Relaxed point defects in CaSrSiO4 (Pnma)

Each is one defect in a periodic cell, named by the atoms that it adds and removes. Nearby atoms may have rearranged, and its site needn't be the most stable one. Unless it was free, the lattice is the bulk crystal's, which may come from another functional.

One interstitial O atom (Ca16O65Si16Sr16, charge -2), loosely relaxed in r2SCAN:
113
Lattice="0 -7.0162 -10.171 0 7.0162 -10.171 11.7301 -7.0162 0" pbc="T T T"
O 7.684 -3.953 -19.345
Ca 5.905 -3.497 -17.826
Sr 9.148 -5.257 -17.681
Sr 2.495 -1.754 -17.555
O 0.179 -1.75 -16.992
O 9.653 -7.461 -16.876
O 1.035 1.742 -16.571
O 6.832 -5.276 -16.478
O 6.461 -1.753 -16.416
O 4.268 -3.111 -16.287
O 4.269 -0.397 -16.288
Si 4.962 -1.754 -15.672
Sr 3.307 -5.213 -15.339
Ca 0.012 3.47 -15.275
Ca 0.295 -3.312 -15.236
O 1.882 -1.756 -15.167
Ca 0.298 -0.196 -15.234
Sr 8.471 -1.753 -15.101
Si 6.911 -5.271 -14.853
O 7.662 -6.587 -14.214
O 7.683 -3.958 -14.235
O 5.415 -5.275 -14.144
O 5.088 -1.752 -14.05
O 10.704 -8.77 -13.922
O 11.312 -5.316 -13.846
O 1.743 3.174 -13.728
O 1.961 -4.108 -13.543
O 1.962 0.596 -13.544
Si 1.034 -5.347 -13.07
Si 1.036 1.836 -13.072
Sr 2.602 -1.756 -12.954
Ca 5.874 -7.023 -12.72
Ca 5.853 -3.517 -12.719
Ca 5.854 0.012 -12.716
Sr 9.201 -5.287 -12.635
Si 10.681 -8.77 -12.303
Si 10.697 -1.754 -12.324
O 9.925 -10.086 -11.651
O 9.926 -7.454 -11.652
O 9.912 -3.076 -11.736
O 9.913 -0.431 -11.736
O 0.456 -1.755 -11.617
O 0.438 5.261 -11.565
O 0.865 -5.385 -11.444
O 6.826 -5.271 -11.418
O 6.826 1.766 -11.417
O 0.868 1.871 -11.446
O 6.352 -8.77 -11.294
O 6.298 -1.754 -11.323
O 4.098 -7.451 -11.201
O 4.081 -3.091 -11.171
O 4.08 -0.418 -11.171
Si 4.854 -8.77 -10.568
Si 4.818 -1.754 -10.579
Sr 3.273 -5.279 -10.32
Sr 3.275 1.77 -10.319
Ca 0.02 -3.527 -10.186
Ca 0.02 0.017 -10.186
Ca 11.675 -3.467 -10.097
Sr 8.355 -1.753 -10.149
Ca 11.674 -0.046 -10.092
Sr 8.448 -8.77 -10.033
Si 6.901 -5.261 -9.793
Si 6.9 1.754 -9.792
O 7.684 -6.57 -9.174
O 7.652 -3.94 -9.176
O 7.652 0.434 -9.175
O 5.405 -5.265 -9.083
O 5.405 1.759 -9.081
O 4.971 -8.77 -8.953
O 10.474 -1.759 -8.979
O 10.794 -8.771 -8.852
O 4.939 -1.754 -8.949
O 11.285 -12.273 -8.696
O 1.818 -6.598 -8.651
O 11.284 -5.269 -8.696
O 1.816 -3.952 -8.674
O 1.816 0.443 -8.673
O 1.817 3.089 -8.651
Si 1.072 -5.277 -8.026
Si 1.071 1.768 -8.026
Sr 2.588 -1.755 -7.759
Ca 5.906 -7.026 -7.657
Ca 5.891 -3.508 -7.627
Ca 5.892 0 -7.626
Sr 9.146 -5.268 -7.509
Si 10.398 -1.755 -7.342
Si 10.71 -8.771 -7.224
O 9.663 -3.068 -6.697
O 9.943 -10.086 -6.6
O 9.943 -7.455 -6.602
O 0.479 -1.755 -6.527
O 1.033 1.765 -6.399
O 6.831 -5.249 -6.306
O 6.31 -1.755 -6.185
O 4.057 -3.079 -6.116
O 4.057 -0.43 -6.117
Si 4.811 -1.755 -5.491
Sr 3.307 -5.311 -5.167
Ca 0.011 0.036 -5.104
Sr 8.444 -1.755 -4.953
Si 6.911 -5.252 -4.681
O 7.682 -6.566 -4.062
O 5.415 -5.249 -3.973
O 7.662 -3.937 -4.043
O 4.893 -1.754 -3.864
O 10.809 -8.77 -3.779
O 11.312 -5.21 -3.675
O 1.74 0.331 -3.555
Sr 2.562 -1.756 -2.615
Sr 9.201 -5.236 -2.464
Ca 5.873 -3.501 -2.55
O 4.098 -3.074 -1.029

One interstitial O atom (Ca16O65Si16Sr16, charge -1, atomic moments summing to 0.9 μB), loosely relaxed in r2SCAN:
113
Lattice="0 -7.0162 -10.171 0 7.0162 -10.171 11.7301 -7.0162 0" pbc="T T T"
O 7.692 -3.96 -19.331
Ca 5.917 -3.506 -17.814
Sr 9.158 -5.271 -17.665
Sr 2.586 -1.755 -17.742
O 0.336 -1.751 -16.963
O 9.823 -7.453 -16.766
O 1.005 1.746 -16.574
O 6.83 -5.281 -16.475
O 6.448 -1.753 -16.4
O 4.227 -3.097 -16.286
O 4.226 -0.411 -16.288
Si 4.952 -1.753 -15.676
Sr 3.303 -5.236 -15.355
Ca 0.141 -3.416 -15.254
O 1.744 -1.757 -15.318
Ca 0.142 -0.095 -15.253
Ca 0.012 3.488 -15.272
Sr 8.48 -1.754 -15.107
Si 6.906 -5.27 -14.849
O 7.661 -6.584 -14.208
O 7.672 -3.951 -14.233
O 5.408 -5.271 -14.144
O 5.019 -1.753 -14.05
O 10.716 -8.771 -13.924
O 11.29 -5.29 -13.843
O 1.765 3.138 -13.734
O 1.888 -4.047 -13.627
O 1.886 0.535 -13.627
Si 1.032 -5.322 -13.09
Si 1.032 1.812 -13.09
Sr 2.576 -1.755 -12.944
Ca 5.87 -7.017 -12.708
Ca 5.854 -3.516 -12.719
Ca 5.855 0.009 -12.718
Sr 9.182 -5.275 -12.616
Si 10.687 -8.771 -12.303
Si 10.707 -1.754 -12.314
O 9.934 -10.089 -11.658
O 9.933 -7.453 -11.659
O 9.926 -3.073 -11.714
O 9.927 -0.434 -11.715
O 0.468 -1.755 -11.625
O 0.455 5.261 -11.569
O 0.899 -5.345 -11.464
O 0.898 1.835 -11.464
O 6.833 -5.256 -11.404
O 6.833 1.749 -11.403
O 6.348 -8.77 -11.279
O 6.293 -1.754 -11.308
O 4.09 -7.452 -11.193
O 4.05 -3.081 -11.208
O 4.05 -0.428 -11.209
Si 4.849 -8.77 -10.562
Si 4.797 -1.754 -10.594
Sr 3.286 -5.274 -10.311
Sr 3.286 1.765 -10.31
Ca 0.02 -3.52 -10.181
Ca 0.019 0.01 -10.181
Ca 11.694 -3.479 -10.115
Sr 8.379 -1.753 -10.126
Ca 11.696 -0.03 -10.115
Sr 8.453 -8.77 -10.032
Si 6.911 -5.253 -9.778
Si 6.911 1.746 -9.778
O 7.692 -6.563 -9.159
O 5.411 -5.263 -9.075
O 7.663 -3.934 -9.15
O 7.663 0.426 -9.149
O 5.411 1.755 -9.074
O 4.9 -1.754 -8.964
O 4.947 -8.77 -8.941
O 10.797 -8.771 -8.854
O 10.531 -1.756 -8.909
O 11.281 -12.277 -8.711
O 1.821 -6.588 -8.656
O 11.28 -5.264 -8.711
O 1.815 -3.95 -8.668
O 1.815 0.441 -8.667
O 1.819 3.078 -8.655
Si 1.063 -5.271 -8.03
Si 1.061 1.762 -8.029
Sr 2.579 -1.755 -7.751
Ca 5.916 -7.017 -7.644
Ca 5.871 -3.505 -7.632
Ca 5.872 -0.003 -7.632
Sr 9.159 -5.253 -7.494
Si 10.513 -1.754 -7.279
Si 10.706 -8.771 -7.228
O 9.943 -10.088 -6.604
O 9.942 -7.453 -6.606
O 9.828 -3.072 -6.591
O 0.474 -1.755 -6.524
O 1.003 1.76 -6.402
O 6.83 -5.243 -6.305
O 6.321 -1.754 -6.196
O 4.063 -3.076 -6.113
O 4.064 -0.434 -6.114
Si 4.825 -1.755 -5.489
Sr 3.305 -5.29 -5.184
Ca 0.011 0.019 -5.101
Sr 8.434 -1.753 -4.937
Si 6.906 -5.253 -4.678
O 7.672 -6.573 -4.061
O 5.408 -5.252 -3.972
O 7.661 -3.939 -4.038
O 4.915 -1.754 -3.862
O 10.812 -8.771 -3.769
O 11.29 -5.235 -3.671
O 1.764 0.366 -3.562
Sr 2.576 -1.756 -2.629
Ca 5.871 -3.507 -2.536
Sr 9.181 -5.248 -2.445
O 4.09 -3.073 -1.02

One interstitial Sr atom (Ca16O64Si16Sr17, charge +2), loosely relaxed in r2SCAN:
113
Lattice="0 -7.0162 -10.171 0 7.0162 -10.171 11.7301 -7.0162 0" pbc="T T T"
O 7.627 -3.88 -19.269
Sr 2.556 -1.758 -18.002
Ca 5.862 -3.466 -17.751
Sr 9.182 -5.219 -17.688
O 9.948 -7.471 -16.854
O 0.512 -1.744 -16.682
O 0.921 1.767 -16.606
O 6.909 -5.188 -16.504
O 3.987 -0.386 -16.472
O 6.259 -1.67 -16.346
O 4.064 -3.064 -16.081
Si 4.744 -1.602 -15.699
Ca 0.016 0.027 -15.321
Ca 0.057 -3.472 -15.248
Sr 8.389 -1.747 -15.22
Si 6.859 -5.318 -14.889
O 5.313 -5.623 -14.412
O 7.74 -6.572 -14.292
O 7.353 -3.939 -14.1
O 4.728 -1.414 -14.083
O 10.797 -8.755 -13.934
O 11.276 -5.227 -13.89
O 1.787 0.492 -13.806
O 1.797 3.114 -13.764
O 2.032 -3.975 -13.717
Sr 4.566 -3.69 -13.425
Si 1.034 1.798 -13.16
Si 1.151 -5.267 -13.141
Ca 5.87 -7.127 -12.783
Sr 9.282 -5.555 -12.728
Sr 2.47 -1.493 -12.717
Ca 5.874 0.079 -12.711
Si 10.693 -8.829 -12.311
Si 10.594 -1.75 -12.333
Ca 7.478 -3.349 -11.905
O 9.738 -3.064 -11.76
O 9.935 -10.141 -11.697
O 9.932 -7.527 -11.658
O 0.374 5.183 -11.678
O 0.449 -1.793 -11.584
O 9.888 -0.443 -11.622
O 1.083 -5.309 -11.517
O 0.92 1.726 -11.537
O 6.9 -5.466 -11.45
O 6.808 1.805 -11.362
O 6.33 -8.798 -11.293
O 4.084 -7.447 -11.221
O 4.078 -3.016 -11.169
O 6.377 -1.625 -11.227
O 4.076 -0.384 -11.179
Si 4.831 -8.778 -10.588
Si 4.856 -1.7 -10.565
Sr 3.276 1.797 -10.271
Sr 3.312 -5.275 -10.229
Ca 0.002 -3.56 -10.188
Ca 11.692 -3.548 -10.222
Ca 11.715 -7.061 -10.149
Sr 8.434 -8.798 -10.043
Si 6.946 -5.354 -9.819
Sr 8.559 -1.52 -9.739
Si 6.862 1.832 -9.736
O 7.685 -3.92 -9.436
O 7.724 -6.591 -9.104
O 5.461 -5.279 -9.124
O 7.636 0.529 -9.09
O 4.913 -8.776 -8.96
O 5.365 1.81 -9.021
O 10.792 -8.803 -8.858
O 10.883 -1.775 -8.873
O 4.948 -1.723 -8.945
O 11.262 -12.33 -8.792
O 11.217 -5.284 -8.806
O 1.798 -6.598 -8.673
O 1.78 -3.97 -8.683
O 1.738 3.069 -8.669
O 1.779 0.443 -8.628
Si 1.017 -5.286 -8.057
Si 0.961 1.753 -8.066
Sr 2.562 -1.804 -7.807
Ca 5.869 -6.999 -7.67
Ca 5.887 -3.507 -7.707
Ca 5.861 0.031 -7.614
Sr 9.175 -5.27 -7.504
Si 10.701 -8.761 -7.235
Si 10.765 -1.766 -7.245
O 9.941 -10.074 -6.591
O 9.909 -7.449 -6.63
O 9.988 -3.08 -6.636
O 0.463 -1.705 -6.516
O 6.852 -5.239 -6.354
O 0.828 1.765 -6.44
O 4.112 -3.145 -6.213
O 6.353 -1.772 -6.241
O 4.047 -0.544 -6.209
Si 4.842 -1.828 -5.555
Sr 3.148 1.539 -5.537
Sr 3.298 -5.248 -5.25
Ca 11.64 -6.992 -5.064
Ca 0.018 -3.462 -5.113
Sr 8.464 -1.792 -5.029
Si 6.921 -5.25 -4.723
O 7.679 -6.575 -4.091
O 7.692 -3.944 -4.082
O 5.419 -5.246 -4.03
O 4.896 -1.83 -3.929
O 10.641 -8.731 -3.784
O 1.826 0.421 -3.675
O 11.365 -5.179 -3.621
Sr 2.577 -1.747 -2.679
Ca 5.859 -3.521 -2.568
Sr 9.162 -5.268 -2.451
O 4.045 -3.065 -1.041
Ca 0.083 -0.025 -0.065

One interstitial Ca atom (Ca17O64Si16Sr16, charge +2), loosely relaxed in r2SCAN:
113
Lattice="0 -7.0162 -10.171 0 7.0162 -10.171 11.7301 -7.0162 0" pbc="T T T"
O 7.653 -3.937 -19.323
Sr 2.592 -1.755 -18.304
Ca 5.89 -3.511 -17.819
Sr 9.151 -5.223 -17.714
O 9.937 -7.467 -16.867
O 0.511 -1.753 -16.607
O 0.904 1.728 -16.578
O 6.832 -5.211 -16.483
O 3.945 -3.021 -16.296
O 6.306 -1.754 -16.318
O 3.945 -0.489 -16.294
Si 4.824 -1.755 -15.672
Sr 3.307 -5.307 -15.45
Ca 11.447 -6.907 -15.274
Ca 2.213 -1.752 -15.151
Sr 8.493 -1.754 -15.105
Si 6.908 -5.229 -14.857
O 7.684 -6.55 -14.254
O 5.397 -5.239 -14.173
O 7.649 -3.911 -14.205
O 4.669 -1.754 -14.042
O 10.73 -8.771 -13.948
O 1.729 -3.728 -13.865
O 1.727 0.219 -13.865
O 11.288 -5.271 -13.774
O 1.894 2.91 -13.738
Si 1.083 -5.118 -13.145
Si 1.082 1.609 -13.146
Ca 5.859 -7.005 -12.74
Ca 5.856 -3.513 -12.706
Ca 5.856 0.004 -12.706
Sr 9.128 -5.236 -12.561
Si 10.619 -8.77 -12.316
Sr 2.552 -1.758 -12.272
Si 10.744 -1.753 -12.308
O 9.866 -10.094 -11.701
O 9.866 -7.446 -11.702
O 9.983 -3.069 -11.683
O 9.983 -0.436 -11.684
O 0.363 -1.754 -11.56
O 0.525 5.262 -11.618
O 1.062 -5.068 -11.522
O 1.061 1.563 -11.523
O 6.783 -5.263 -11.397
O 6.784 1.754 -11.396
O 6.331 -8.771 -11.33
O 6.423 -1.755 -11.303
O 4.053 -7.459 -11.187
O 4.175 -3.071 -11.069
O 4.175 -0.44 -11.072
Si 4.855 -8.771 -10.603
Si 4.99 -1.755 -10.492
Sr 3.316 -5.256 -10.254
Sr 3.316 1.747 -10.256
Ca 0.05 -6.969 -10.24
Ca 0.051 3.461 -10.24
Ca 11.642 -10.516 -10.133
Sr 8.408 -8.771 -10.055
Ca 11.645 -7.023 -10.135
Sr 8.509 -1.754 -10.015
Si 6.892 -5.261 -9.772
Si 6.893 1.752 -9.771
O 7.652 -6.587 -9.151
O 7.681 -3.953 -9.164
O 7.681 0.444 -9.162
O 4.966 -8.77 -8.97
O 5.409 -5.262 -9.031
O 5.409 1.754 -9.031
O 5.076 -1.755 -8.882
O 10.98 -1.754 -8.873
O 11.253 -12.3 -8.762
O 10.745 -8.77 -8.814
O 11.255 -5.241 -8.762
O 1.802 -6.555 -8.672
O 1.803 3.046 -8.673
O 1.765 -3.926 -8.64
O 1.767 0.416 -8.64
Si 1.011 -5.255 -8.034
Si 1.012 1.745 -8.035
Sr 2.602 -1.754 -7.76
Ca 5.889 -7.014 -7.648
Ca 5.929 -3.517 -7.599
Ca 5.925 0.007 -7.601
Sr 9.15 -5.299 -7.543
Si 10.756 -1.753 -7.27
Si 10.714 -8.77 -7.186
O 9.938 -3.055 -6.695
O 9.966 -10.095 -6.552
O 9.966 -7.445 -6.553
O 0.497 -1.754 -6.501
O 0.906 1.778 -6.408
O 6.832 -5.317 -6.311
O 6.342 -1.754 -6.171
O 4.08 -3.069 -6.128
O 4.079 -0.44 -6.127
Si 4.837 -1.754 -5.494
Sr 3.308 -5.217 -5.281
Ca 11.451 -3.618 -5.105
Ca 0.05 -3.507 -5.057
Ca 0.05 -0.001 -5.058
Sr 8.408 -1.755 -4.979
Si 6.907 -5.297 -4.685
O 7.683 -3.975 -4.084
O 7.649 -6.615 -4.033
O 5.397 -5.287 -4.002
O 4.902 -1.754 -3.867
O 10.841 -8.77 -3.761
O 11.289 -5.253 -3.603
O 1.894 0.597 -3.566
Sr 2.602 -1.755 -2.704
Ca 5.858 -3.522 -2.569
Sr 9.129 -5.288 -2.391
O 4.052 -3.066 -1.015

One interstitial Si atom (Ca16O64Si17Sr16, charge +4), loosely relaxed in r2SCAN:
113
Lattice="0 -7.0162 -10.171 0 7.0162 -10.171 11.7301 -7.0162 0" pbc="T T T"
O 7.659 -3.95 -19.375
Sr 2.703 -1.973 -18.211
Sr 9.207 -5.178 -17.866
Ca 5.948 -3.485 -17.772
O 0.582 -1.917 -16.76
O 7.103 -5.202 -16.521
O 4.04 -3.13 -16.359
O 10.355 -7.224 -16.315
O 6.202 -1.676 -16.314
O 3.783 -0.501 -16.206
Ca 1.475 -0.067 -16.048
Si 4.693 -1.791 -15.651
Sr 3.352 -5.277 -15.329
Sr 8.423 -1.711 -15.171
Si 7.263 -5.213 -14.927
Si 10.118 -6.838 -14.73
O 8.52 -6.442 -14.549
O 5.837 -5.544 -14.223
O 11.044 -5.634 -14.129
O 7.865 -3.934 -14.137
O 10.413 -8.259 -13.955
O 4.789 -1.877 -14.03
O 1.75 0.371 -13.817
O 1.486 2.981 -13.755
O 1.794 -3.957 -13.738
Si 0.856 1.58 -13.222
Si 1.026 -5.283 -13.114
Sr 2.557 -1.804 -12.762
Ca 5.874 -3.566 -12.748
Ca 5.848 -0.092 -12.709
Ca 5.752 -7.066 -12.597
Si 10.494 -8.585 -12.28
Si 10.724 -1.674 -12.257
Sr 9.094 -5.056 -12.199
O 9.779 -9.975 -11.89
O 0.302 -1.633 -11.761
O 0.498 1.645 -11.657
O 9.745 -7.327 -11.581
O 9.952 -2.972 -11.598
O 9.972 -0.368 -11.618
O 0.925 -5.251 -11.492
O 0.481 5.3 -11.51
O 6.754 -5.319 -11.365
O 6.76 1.678 -11.389
O 6.295 -8.815 -11.299
O 6.336 -1.834 -11.31
O 4.013 -7.515 -11.155
O 4.089 -3.137 -11.222
O 4.062 -0.506 -11.209
O 4.016 3.895 -11.163
Si 4.816 -8.83 -10.564
Si 4.844 -1.818 -10.585
Ca 11.713 -10.471 -10.292
Sr 3.285 -5.265 -10.319
Sr 3.324 1.656 -10.287
Ca 11.706 -3.521 -10.177
Ca 0.008 -6.953 -10.11
Ca 11.618 -7.016 -10.105
Sr 8.341 -8.749 -9.979
Sr 8.399 -1.701 -10.025
Si 6.866 1.741 -9.772
Si 6.841 -5.275 -9.728
O 7.654 -3.959 -9.167
O 7.588 -6.584 -9.072
O 7.64 0.444 -9.117
O 5.345 -5.242 -9.037
O 4.929 -1.756 -8.961
O 5.384 1.785 -9.028
O 4.979 -8.797 -8.946
O 10.72 -8.799 -8.9
O 11.337 -12.153 -8.751
O 1.857 -3.854 -8.842
O 1.777 3.002 -8.776
O 11.218 -5.221 -8.685
O 1.727 0.4 -8.726
O 10.616 -1.439 -8.637
O 1.793 -6.547 -8.423
Si 1.105 -5.077 -8.074
Si 1.023 1.725 -8.06
Sr 2.562 -1.722 -7.764
Ca 5.812 -3.476 -7.659
Ca 5.768 -6.979 -7.589
Ca 5.852 0.029 -7.641
Sr 9.09 -5.264 -7.48
Si 10.651 -8.761 -7.272
Si 10.773 -1.674 -7.064
O 9.855 -10.063 -6.641
O 9.919 -7.431 -6.637
O 0.417 -1.773 -6.563
O 1.119 -4.943 -6.449
O 9.893 -2.885 -6.432
O 1.028 1.74 -6.431
O 6.746 -5.237 -6.264
O 6.313 -1.703 -6.205
O 4.054 -2.991 -6.121
O 4.071 -0.373 -6.105
Si 4.817 -1.687 -5.485
Ca 11.602 -10.488 -5.144
Ca 0.018 -0.024 -5.106
Ca 0.103 3.399 -5.134
Sr 3.362 -4.953 -5.049
Sr 8.191 -2.098 -4.915
Si 6.843 -5.35 -4.645
O 7.622 -6.652 -4.046
O 7.603 -4.064 -3.965
O 5.358 -5.334 -3.919
O 4.939 -1.765 -3.858
O 10.803 -8.744 -3.712
O 11.265 -5.268 -3.674
O 1.819 0.426 -3.549
Sr 2.507 -1.783 -2.651
Ca 5.849 -3.594 -2.463
Sr 9.129 -5.303 -2.404

One interstitial Si atom (Ca16O64Si17Sr16, charge +3, atomic moments summing to 0.5 μB), loosely relaxed in r2SCAN:
113
Lattice="0 -7.0162 -10.171 0 7.0162 -10.171 11.7301 -7.0162 0" pbc="T T T"
Ca 11.706 -6.979 -20.271
O 7.679 -3.945 -19.369
Sr 2.663 -1.939 -18.184
Sr 9.22 -5.216 -17.807
Ca 5.945 -3.482 -17.775
O 0.535 -1.922 -16.754
O 10.061 -7.458 -16.455
O 7.058 -5.183 -16.516
O 4.032 -3.127 -16.354
O 6.182 -1.657 -16.319
O 3.745 -0.509 -16.201
Ca 1.401 -0.07 -16.001
Si 4.677 -1.785 -15.649
Sr 3.38 -5.288 -15.315
Ca 11.54 -3.564 -15.284
Sr 8.416 -1.708 -15.184
Si 10.124 -6.609 -14.866
Si 7.227 -5.202 -14.916
O 8.436 -6.408 -14.496
O 5.783 -5.516 -14.216
O 7.796 -3.891 -14.139
O 10.43 -8.079 -14.01
O 4.776 -1.851 -14.028
O 11.045 -5.539 -13.79
O 1.776 0.42 -13.805
O 1.804 -3.964 -13.727
O 1.522 3.019 -13.745
Si 1.034 -5.291 -13.111
Si 0.909 1.628 -13.134
Ca 5.835 -3.561 -12.763
Sr 2.552 -1.771 -12.759
Ca 5.855 -0.076 -12.706
Ca 5.767 -7.073 -12.622
Si 10.502 -8.48 -12.364
Si 10.717 -1.695 -12.259
Sr 9.045 -5.06 -12.211
O 9.761 -9.885 -12.021
O 0.301 -1.607 -11.803
O 9.965 -3 -11.591
O 9.953 -0.383 -11.636
O 9.789 -7.276 -11.529
O 0.912 -5.262 -11.489
O 0.816 1.677 -11.521
O 0.476 5.304 -11.519
O 6.694 -5.315 -11.364
O 6.79 1.693 -11.392
O 6.306 -8.809 -11.287
O 6.33 -1.835 -11.315
O 4.027 -7.508 -11.165
O 4.074 -3.121 -11.211
O 4.073 -0.49 -11.199
O 4.031 3.9 -11.166
Si 4.821 -8.823 -10.564
Si 4.843 -1.808 -10.58
Ca 11.697 -10.455 -10.329
Sr 3.277 -5.268 -10.326
Sr 3.292 1.67 -10.299
Ca 11.681 -7.017 -10.12
Ca 11.722 -3.51 -10.136
Sr 8.377 -8.744 -10.009
Sr 8.404 -1.716 -10.043
Si 6.887 1.747 -9.771
Si 6.808 -5.279 -9.731
O 7.647 -3.973 -9.186
O 7.546 -6.6 -9.09
O 7.653 0.439 -9.124
O 5.323 -5.225 -9.018
O 4.942 -1.757 -8.955
O 5.399 1.787 -9.039
O 4.954 -8.795 -8.943
O 10.755 -8.798 -8.896
O 1.833 -3.855 -8.861
O 11.318 -12.151 -8.769
O 11.252 -5.255 -8.679
O 10.653 -1.636 -8.71
O 1.765 0.378 -8.685
O 1.801 2.992 -8.718
O 1.773 -6.55 -8.469
Si 1.09 -5.087 -8.093
Si 1.046 1.7 -8.034
Sr 2.561 -1.751 -7.742
Ca 5.741 -6.975 -7.596
Ca 5.852 -3.471 -7.641
Ca 5.87 0.037 -7.635
Sr 9.104 -5.297 -7.511
Si 10.667 -8.775 -7.266
Si 10.716 -1.792 -7.107
O 9.83 -10.054 -6.658
O 9.949 -7.433 -6.636
O 1.126 -4.954 -6.467
O 9.921 -3.077 -6.479
O 0.419 -1.824 -6.533
O 1.049 1.704 -6.404
O 6.751 -5.262 -6.278
O 6.346 -1.697 -6.185
O 4.089 -3.002 -6.125
O 4.087 -0.389 -6.107
Si 4.845 -1.695 -5.48
Ca 0.026 -0.064 -5.09
Ca 0.111 3.372 -5.147
Sr 3.345 -4.969 -5.047
Sr 8.307 -2.051 -4.942
Si 6.851 -5.336 -4.656
O 7.633 -6.636 -4.046
O 7.61 -4.041 -4.001
O 5.368 -5.325 -3.925
O 4.927 -1.768 -3.853
O 10.778 -8.764 -3.714
O 11.278 -5.29 -3.677
O 1.832 0.417 -3.538
Sr 2.508 -1.806 -2.643
Ca 5.868 -3.576 -2.479
Sr 9.145 -5.277 -2.427

O in place of one Sr atom (Ca16O65Si16Sr15, charge -2), loosely relaxed in r2SCAN:
112
Lattice="0 -7.0162 -10.171 0 7.0162 -10.171 11.7301 -7.0162 0" pbc="T T T"
O 7.679 -3.978 -19.309
Sr 2.579 -1.732 -17.903
Ca 5.894 -3.532 -17.807
Sr 9.218 -5.279 -17.631
O 9.901 -7.504 -16.772
O 0.457 -1.792 -16.693
O 0.55 1.745 -16.685
O 6.838 -5.317 -16.465
O 6.353 -1.797 -16.358
O 4.128 -3.195 -16.297
O 4.037 -0.589 -16.322
Si 4.834 -1.837 -15.676
Sr 3.295 -5.275 -15.364
Ca 0.112 0.012 -15.265
Sr 8.458 -1.778 -15.124
Si 6.906 -5.293 -14.838
O 7.663 -6.608 -14.202
O 7.671 -3.972 -14.224
O 5.41 -5.283 -14.128
O 4.918 -1.843 -14.045
O 10.758 -8.786 -13.945
O 11.234 -5.29 -13.836
O 1.8 -3.961 -13.754
O 1.683 0.349 -13.592
O 1.678 3.1 -13.543
Si 1.048 -5.285 -13.125
Si 0.989 1.717 -13.062
Sr 2.58 -1.742 -12.853
Ca 5.8 0.011 -12.808
Ca 5.879 -3.521 -12.71
Ca 5.896 -6.966 -12.605
Sr 9.187 -5.277 -12.605
Si 10.679 -8.778 -12.321
Si 10.71 -1.782 -12.321
O 9.895 -10.091 -11.707
O 9.918 -7.468 -11.678
O 9.935 -3.09 -11.691
O 9.934 -0.467 -11.7
O 0.445 -1.787 -11.615
O 0.469 5.242 -11.602
O 0.984 -5.286 -11.504
O 6.882 -5.249 -11.377
O 0.854 1.704 -11.42
O 6.817 1.74 -11.394
O 6.331 -8.783 -11.259
O 6.345 -1.745 -11.328
O 4.091 -3.086 -11.177
O 4.073 -0.45 -11.213
O 4.062 -7.448 -11.137
Si 4.862 -1.752 -10.59
Si 4.835 -8.777 -10.548
Sr 3.277 1.738 -10.334
Ca 11.675 -10.548 -10.223
Ca 11.726 -7.053 -10.156
Sr 3.269 -5.248 -10.186
Ca 11.727 -3.535 -10.168
Ca -0.001 6.977 -10.205
Sr 8.441 -1.767 -10.073
Sr 8.432 -8.792 -10.024
Si 6.944 -5.283 -9.75
Si 6.91 1.727 -9.77
O 7.685 -6.606 -9.122
O 5.44 -5.275 -9.079
O 7.722 -3.966 -9.142
O 7.675 0.41 -9.142
O 5.407 1.721 -9.067
O 4.985 -1.739 -8.97
O 11.155 -12.321 -8.906
O 4.924 -8.79 -8.924
O 10.759 -8.789 -8.841
O 10.763 -1.79 -8.847
O 1.704 -6.585 -8.654
O 11.28 -5.286 -8.722
O 1.636 -3.948 -8.714
O 1.816 0.419 -8.66
O 1.81 3.056 -8.66
Si 0.885 -5.271 -8.084
Si 1.054 1.735 -8.032
Sr 2.558 -1.831 -7.757
Ca 5.93 -3.554 -7.615
Ca 5.888 -0.037 -7.643
Ca 5.76 -6.954 -7.508
Sr 9.177 -5.301 -7.494
Si 10.695 -8.792 -7.211
Si 10.686 -1.787 -7.219
O 3.858 -3.625 -6.8
O 9.918 -10.089 -6.586
O 9.948 -7.464 -6.584
O 9.933 -3.111 -6.588
O 0.468 -1.76 -6.523
O 0.967 1.739 -6.404
O 6.937 -5.265 -6.303
O 6.24 -1.847 -6.123
O 4.11 -0.383 -6.146
O 3.739 -2.912 -5.471
Si 4.815 -1.625 -5.358
Ca 0.15 -3.552 -5.075
Ca 11.719 -3.526 -5.077
Ca 0.003 -0.024 -5.082
Sr 8.454 -1.765 -4.95
Si 6.952 -5.26 -4.673
O 7.723 -6.591 -4.055
O 5.488 -5.243 -3.97
O 7.739 -3.943 -4.046
O 10.795 -8.786 -3.772
O 4.952 -1.545 -3.753
O 11.271 -5.282 -3.643
O 1.801 0.41 -3.583
Sr 2.585 -1.815 -2.684
Ca 5.83 -3.519 -2.586
Sr 9.147 -5.288 -2.402
O 4.071 -3.073 -1.015
